Relaxed structures: R-3m CuAlO2(01-12) on C2/m Ga2O3(100)

2 cells of CuAlO2(01-12) on 2 of Ga2O3(100), with [2-1-10] along [001]; the film is strained by +3.4% and +2.4% in the plane and −1.8% along its normal. The learned potential PET-MAD placed the film on the substrate, for up to three pairs of terminations. DFT then relaxed up to 6 Å on each side of the interface, with the rest of the substrate held and the rest of the film rigid, and the same atoms of each slab alone.

The interface (16 Al, 16 Cu, 32 Ga and 80 O atoms), relaxed in r2SCAN+rVV10:
144
Lattice="0 5.807 0 -6.0793 0 0 0 0 53.76" pbc="T T F"
O -4.562 1.219 6.663
O -1.522 1.219 6.663
O -4.56 4.522 6.681
O -1.52 4.522 6.681
Ga -3.042 5.777 6.94
Ga -0.002 5.777 6.94
Ga -4.56 2.866 7.541
Ga -1.52 2.866 7.541
O -3.04 2.854 8.602
O 0 2.854 8.602
O -3.04 5.8 8.831
O 0 5.8 8.831
Ga -4.559 5.769 9.845
Ga -1.52 5.769 9.845
Ga -3.042 2.958 10.551
Ga -0.002 2.958 10.551
O -4.561 4.153 10.686
O -1.522 4.153 10.686
O -4.561 1.573 10.756
O -1.521 1.573 10.756
O -3.04 2.749 12.575
O 0 2.749 12.575
O -3.04 0.141 12.663
O 0 0.141 12.663
Ga -4.559 1.353 12.743
Ga -1.52 1.353 12.743
Ga -3.04 4.341 13.55
Ga 0 4.341 13.55
O -4.559 4.299 14.589
O -1.52 4.299 14.589
O -4.559 1.485 14.673
O -1.52 1.485 14.673
Ga -3.04 1.442 15.712
Ga 0 1.442 15.712
Ga -4.559 4.431 16.519
Ga -1.52 4.431 16.519
O -3.04 5.643 16.599
O 0 5.643 16.599
O -3.04 3.035 16.687
O 0 3.035 16.687
O -4.559 4.206 18.516
O -1.52 4.206 18.516
O -4.559 1.599 18.604
O -1.52 1.599 18.604
Ga -3.04 2.811 18.684
Ga 0 2.811 18.684
Ga -4.559 5.799 19.492
Ga -1.52 5.799 19.492
O -3.04 5.756 20.53
O 0 5.756 20.53
O -3.04 2.943 20.614
O 0 2.943 20.614
Ga -4.559 2.9 21.653
Ga -1.52 2.9 21.653
Ga -3.04 0.081 22.461
Ga 0 0.081 22.461
O -4.559 1.293 22.541
O -1.52 1.293 22.541
O -4.559 4.492 22.629
O -1.52 4.492 22.629
O -6.072 5.66 24.44
O -6.074 3.07 24.494
O -3.052 5.668 24.466
O -3.054 3.069 24.555
Ga -4.567 4.277 24.63
Ga -1.521 4.265 24.625
Ga -6.065 1.464 25.349
Ga -3.056 1.458 25.422
O -1.49 1.434 26.373
O -4.595 1.434 26.452
O -1.502 4.381 26.545
O -4.602 4.379 26.582
Ga -3.045 4.364 27.58
Ga -0.022 4.366 27.64
Ga -1.543 1.457 28.26
O -2.988 0.188 28.412
Ga -4.477 1.455 28.364
O -2.991 2.724 28.391
O -0.109 0.154 28.614
O -0.11 2.765 28.606
O -4.714 4.363 30.168
O -4.67 1.462 30.255
Al -5.83 2.95 30.552
Al -5.83 5.777 30.552
Cu -2.915 4.364 30.671
Cu -2.878 1.463 30.849
O -0.991 1.462 30.933
O -1.03 4.364 30.948
O -5.555 0.006 32.418
O -5.555 2.916 32.419
Al -0.64 1.461 32.841
Al -0.666 4.364 32.835
Cu -3.711 2.934 32.876
Cu -3.711 5.796 32.876
O -1.862 0.012 33.295
O -1.863 2.911 33.295
O -0.271 1.46 34.682
O -0.274 4.363 34.68
Al -1.47 0.01 35.143
Cu -4.509 1.46 35.142
Al -1.47 2.913 35.143
Cu -4.509 4.363 35.142
O -2.656 1.473 35.636
O -2.656 4.376 35.636
O -0.988 0.001 36.968
O -0.988 2.905 36.968
Cu -5.215 0.008 37.458
Al -2.176 1.462 37.459
Cu -5.215 2.912 37.458
Al -2.176 4.365 37.459
O -3.362 0.021 37.952
O -3.362 2.924 37.952
O -1.694 1.453 39.284
O -1.694 4.357 39.284
Al -2.882 0.01 39.775
Cu -5.921 1.46 39.774
Al -2.882 2.913 39.775
Cu -5.921 4.363 39.774
O -4.069 1.473 40.268
O -4.069 4.376 40.268
O -2.401 0.001 41.6
O -2.401 2.905 41.6
Cu -0.548 0.008 42.09
Al -3.588 1.462 42.091
Cu -0.548 2.912 42.09
Al -3.588 4.365 42.091
O -4.78 0.011 42.556
O -4.78 2.915 42.556
O -3.208 1.461 43.956
O -3.208 4.364 43.956
Al -4.398 0.01 44.404
Cu -1.375 1.458 44.366
Al -4.398 2.914 44.404
Cu -1.375 4.362 44.366
O -5.609 1.462 44.777
O -5.609 4.365 44.777
O -4.104 0.009 46.332
O -4.104 2.913 46.332
Al -5.45 1.464 46.607
Al -5.45 4.368 46.607
Cu -2.214 0.008 46.677
Cu -2.214 2.911 46.677
O -0.378 0.012 47.098
O -0.378 2.915 47.098

The strained slab of R-3m CuAlO2(01-12) alone (16 Al, 16 Cu and 32 O atoms), relaxed in r2SCAN+rVV10:
64
Lattice="0 5.807 0 -6.0793 0 0 0 0 30.24" pbc="T T F"
O -4.726 1.461 6.647
O -4.726 4.365 6.646
Al -5.728 0.01 7.141
Cu -2.892 1.461 7.078
Al -5.728 2.913 7.141
Cu -2.893 4.365 7.078
O -0.999 1.462 7.411
O -1 4.365 7.41
O -5.567 0.011 8.962
O -5.567 2.913 8.961
Al -0.7 1.462 9.334
Al -0.7 4.366 9.333
Cu -3.723 0.011 9.382
Cu -3.723 2.914 9.382
O -1.886 0.011 9.782
O -1.886 2.915 9.782
O -0.314 1.462 11.18
O -0.314 4.365 11.18
Al -1.506 0.012 11.645
Cu -4.545 1.462 11.643
Al -1.506 2.916 11.645
Cu -4.545 4.366 11.643
O -2.692 1.475 12.137
O -2.692 4.379 12.137
O -1.024 0.004 13.469
O -1.024 2.907 13.469
Cu -5.251 0.011 13.959
Al -2.212 1.464 13.961
Cu -5.251 2.914 13.959
Al -2.212 4.367 13.961
O -3.398 0.023 14.454
O -3.398 2.927 14.454
O -1.73 1.456 15.785
O -1.73 4.359 15.785
Al -2.918 0.012 16.277
Cu -5.957 1.462 16.275
Al -2.918 2.916 16.277
Cu -5.957 4.366 16.275
O -4.104 1.475 16.77
O -4.104 4.379 16.77
O -2.436 0.004 18.101
O -2.436 2.907 18.101
Cu -0.584 0.011 18.592
Al -3.624 1.464 18.593
Cu -0.584 2.914 18.592
Al -3.624 4.367 18.593
O -4.816 0.014 19.057
O -4.816 2.917 19.057
O -3.244 1.463 20.458
O -3.244 4.367 20.458
Al -4.434 0.013 20.906
Cu -1.411 1.461 20.868
Al -4.434 2.916 20.906
Cu -1.411 4.364 20.868
O -5.645 1.464 21.278
O -5.645 4.368 21.278
O -4.139 0.011 22.833
O -4.139 2.915 22.833
Al -5.486 1.467 23.109
Al -5.486 4.37 23.109
Cu -2.25 0.01 23.179
Cu -2.25 2.913 23.179
O -0.414 0.014 23.6
O -0.414 2.918 23.6
